Relaxed structures: P-62m Pd2Si(0001) on P213 RhSi(111)

1 cell of Pd2Si(0001) on 1 of RhSi(111), with [11-20] along [10-1]; the film is strained by +2.3% and +2.3% in the plane and −4.3% along its normal. The learned potential PET-MAD placed the film on the substrate, for up to three pairs of terminations. DFT then relaxed up to 6 Å on each side of the interface, with the rest of the substrate held and the rest of the film rigid, and the same atoms of each slab alone.

The interface (24 Pd, 20 Rh and 32 Si atoms), relaxed in r2SCAN+rVV10:
76
Lattice="6.6151 0 0 -3.3075 5.7288 0 0 0 40.32" pbc="T T F"
Rh 3.308 1.911 7.41
Si -1.108 2.399 8.01
Si 1.789 3.571 8.016
Si -0.672 5.495 8.012
Rh 4.938 0.065 8.793
Rh 0.893 1.427 8.79
Rh 4.099 4.249 8.791
Si 3.306 1.915 9.7
Rh 0.003 3.818 9.99
Si -0.61 1.548 10.636
Si 2.274 4.428 10.636
Si -1.659 5.486 10.637
Rh 3.974 0.408 11.501
Rh 1.67 2.084 11.502
Rh 4.276 3.241 11.502
Si -0.001 3.82 12.379
Rh 0 0 12.535
Si 2.263 0.603 13.35
Si 4.961 1.658 13.35
Si 2.699 3.468 13.35
Rh 0.64 2.279 14.19
Rh -1.654 4.035 14.19
Rh 1.014 5.144 14.19
Si 0 -0.001 15.057
Rh 3.306 1.909 15.235
Si -1.053 2.497 16.035
Si 1.669 3.568 16.037
Si -0.62 5.39 16.036
Rh 4.966 0.215 16.886
Rh 1.011 1.319 16.886
Rh 3.943 4.191 16.886
Si 3.306 1.908 17.744
Rh -0.001 3.817 17.871
Si -0.644 1.626 18.759
Si 2.218 4.356 18.759
Si -1.58 5.469 18.759
Rh 4.022 0.36 19.545
Rh 1.608 2.059 19.547
Rh 4.286 3.301 19.547
Si -0.002 3.816 20.396
Pd -0.735 1.713 21.311
Si 3.306 1.907 21.31
Pd 2.184 4.234 21.312
Pd -1.456 5.502 21.312
Pd 4.134 0.335 23.008
Pd 1.528 1.974 23.006
Pd 4.252 3.413 23.008
Si 3.305 5.725 23.021
Si -0.005 3.816 23.264
Pd -0.726 1.838 24.684
Si 3.304 1.907 24.673
Pd 2.065 4.176 24.683
Pd -1.35 5.433 24.684
Si 6.611 0 26.363
Pd 4.185 0.381 26.363
Pd 1.543 1.908 26.363
Pd 4.186 3.436 26.363
Si -0.003 3.818 26.362
Pd -0.707 1.902 28.034
Si 3.305 1.908 28.035
Pd 2.009 4.165 28.035
Pd -1.312 5.387 28.035
Si 6.613 0.001 29.637
Si -0.004 3.82 29.632
Pd 4.183 0.382 29.697
Pd 1.545 1.913 29.697
Pd 4.187 3.432 29.698
Pd -0.765 1.906 31.338
Pd 2.032 4.114 31.339
Pd -1.278 5.436 31.337
Si 3.304 1.908 31.485
Si -0.004 3.82 32.694
Si 3.303 5.728 32.699
Pd 4.239 0.284 32.989
Pd 1.428 1.908 32.987
Pd 4.243 3.533 32.986

The strained slab of P-62m Pd2Si(0001) alone (24 Pd and 12 Si atoms), relaxed in r2SCAN+rVV10:
36
Lattice="6.6151 0 0 -3.3075 5.7288 0 0 0 25.6" pbc="T T F"
Si 3.3 1.906 7.011
Pd -0.826 1.904 7.089
Pd 2.058 4.062 7.089
Pd -1.253 5.481 7.091
Si -0.009 3.814 8.454
Si 3.3 5.723 8.459
Pd 4.204 0.333 8.662
Pd 1.487 1.904 8.662
Pd 4.208 3.474 8.662
Pd -0.73 1.899 10.346
Si 3.301 1.907 10.282
Pd 2.006 4.142 10.346
Pd -1.303 5.396 10.341
Pd 4.18 0.377 11.964
Pd 1.539 1.904 11.965
Pd 4.181 3.432 11.964
Si -0.008 3.814 11.963
Si 3.299 5.724 11.964
Pd -0.712 1.897 13.635
Si 3.301 1.904 13.636
Pd 2.004 4.161 13.636
Pd -1.317 5.383 13.636
Si -0.009 3.816 15.233
Si 3.301 5.725 15.239
Pd 4.178 0.378 15.298
Pd 1.54 1.909 15.297
Pd 4.183 3.428 15.299
Pd -0.769 1.902 16.94
Pd 2.028 4.11 16.941
Pd -1.283 5.431 16.938
Si 3.3 1.903 17.086
Si -0.008 3.815 18.295
Si 3.298 5.724 18.3
Pd 4.235 0.28 18.59
Pd 1.424 1.904 18.588
Pd 4.239 3.529 18.588

The interface (24 Pd, 20 Rh and 32 Si atoms), relaxed in r2SCAN+rVV10:
76
Lattice="6.6151 0 0 -3.3075 5.7288 0 0 0 38.4" pbc="T T F"
Si -1.124 2.373 6.673
Si 1.82 3.573 6.676
Si -0.687 5.526 6.673
Rh 4.865 0.188 7.312
Rh 1.035 1.43 7.311
Rh 4.032 4.125 7.31
Si 3.309 1.914 8.088
Rh 0.004 3.819 8.481
Si -0.604 1.552 9.188
Si 2.268 4.43 9.184
Si -1.657 5.477 9.189
Rh 3.97 0.397 10.012
Rh 1.666 2.093 10.012
Rh 4.286 3.241 10.012
Si -0.001 3.82 10.902
Rh 0.001 0 11.062
Si 2.263 0.603 11.865
Si 4.961 1.658 11.865
Si 2.699 3.468 11.865
Rh 0.64 2.279 12.706
Rh -1.654 4.035 12.706
Rh 1.014 5.144 12.706
Si 0 0 13.572
Rh 3.307 1.909 13.755
Si -1.053 2.49 14.549
Si 1.678 3.573 14.549
Si -0.627 5.396 14.55
Rh 4.962 0.217 15.408
Rh 1.013 1.324 15.407
Rh 3.945 4.188 15.409
Si 3.307 1.909 16.275
Rh -0.001 3.819 16.351
Si -0.621 1.568 17.284
Si 2.255 4.404 17.281
Si -1.638 5.48 17.28
Rh 3.902 0.382 18.097
Rh 1.682 2.156 18.096
Rh 4.329 3.186 18.102
Si -0.004 3.815 18.735
Rh 3.307 5.722 18.903
Si 3.304 1.908 19.987
Pd -0.754 2.155 20.257
Pd 1.805 3.994 20.257
Pd -1.059 5.295 20.255
Si 3.304 5.726 21.644
Pd 4.253 0.436 21.841
Pd 1.557 1.82 21.84
Pd 4.106 3.466 21.839
Si -0.003 3.814 22.022
Pd -0.713 1.928 23.512
Si 3.307 1.907 23.498
Pd 1.986 4.144 23.512
Pd -1.278 5.376 23.512
Pd 4.186 0.38 25.172
Pd 1.544 1.907 25.173
Pd 4.187 3.435 25.172
Si -0.002 3.817 25.172
Si 3.305 5.728 25.172
Pd -0.706 1.901 26.844
Si 3.306 1.908 26.844
Pd 2.01 4.165 26.844
Pd -1.311 5.387 26.845
Si -0.001 0 28.447
Si -0.003 3.819 28.442
Pd 4.184 0.382 28.506
Pd 1.545 1.913 28.506
Pd 4.188 3.432 28.507
Pd -0.764 1.905 30.148
Pd 2.033 4.114 30.149
Pd -1.277 5.435 30.146
Si 3.306 1.907 30.294
Si -0.003 3.819 31.503
Si 3.304 5.728 31.508
Pd 4.24 0.283 31.798
Pd 1.429 1.908 31.797
Pd 4.244 3.532 31.796

The interface (24 Pd, 20 Rh and 32 Si atoms), relaxed in r2SCAN+rVV10:
76
Lattice="6.6151 0 0 -3.3075 5.7288 0 0 0 40.32" pbc="T T F"
Si 3.307 1.919 7.21
Rh 0.005 3.819 7.811
Si -0.572 1.611 8.271
Si 2.206 4.428 8.274
Si -1.618 5.427 8.274
Rh 4.107 0.497 9.031
Rh 1.686 1.934 9.035
Rh 4.14 3.312 9.033
Si -0.001 3.821 10.057
Rh 0.004 0 10.291
Si 2.268 0.603 10.975
Si 4.965 1.662 10.977
Si 2.695 3.468 10.975
Rh 0.687 2.318 11.81
Rh -1.647 3.976 11.809
Rh 0.957 5.168 11.809
Si 0 0 12.683
Rh 3.307 1.91 12.863
Si -1.045 2.513 13.678
Si 1.654 3.567 13.678
Si -0.609 5.377 13.678
Rh 4.961 0.216 14.518
Rh 1.014 1.324 14.518
Rh 3.948 4.189 14.518
Si 3.308 1.909 15.385
Rh -0.001 3.818 15.541
Si -0.609 1.575 16.39
Si 2.245 4.414 16.389
Si -1.641 5.466 16.39
Rh 3.992 0.395 17.188
Rh 1.652 2.071 17.189
Rh 4.273 3.259 17.19
Si -0.003 3.817 18.049
Rh 3.302 5.728 18.271
Si 2.169 0.554 19.149
Si 5.042 1.605 19.146
Si 2.696 3.566 19.147
Rh 0.774 2.345 19.819
Rh -1.671 3.879 19.817
Rh 0.88 5.23 19.816
Pd 2.06 0.378 21.618
Pd 5.244 1.591 21.614
Si -0.004 3.82 21.576
Pd 2.6 3.753 21.617
Si 3.304 5.726 23.014
Si 3.299 1.907 23.169
Pd 0.849 2.269 23.239
Pd -1.774 3.842 23.24
Pd 0.908 5.337 23.247
Pd 2.015 0.349 24.895
Pd 5.284 1.58 24.902
Si -0.006 3.817 24.883
Pd 2.596 3.78 24.897
Si 3.3 1.907 26.548
Pd 0.874 2.289 26.548
Pd -1.768 3.816 26.549
Pd 0.875 5.343 26.548
Si 3.301 5.726 26.548
Pd 2.005 0.344 28.22
Pd 5.299 1.566 28.221
Si -0.006 3.816 28.22
Pd 2.597 3.81 28.22
Si 3.302 1.909 29.823
Si 3.3 5.728 29.818
Pd 0.872 2.29 29.882
Pd -1.766 3.821 29.882
Pd 0.876 5.34 29.884
Pd 2.029 0.293 31.525
Pd 5.333 1.615 31.522
Pd 2.539 3.814 31.524
Si -0.007 3.815 31.671
Si 3.299 1.907 32.885
Si 3.3 5.727 32.88
Pd 0.928 2.192 33.174
Pd -1.883 3.816 33.173
Pd 0.932 5.441 33.172
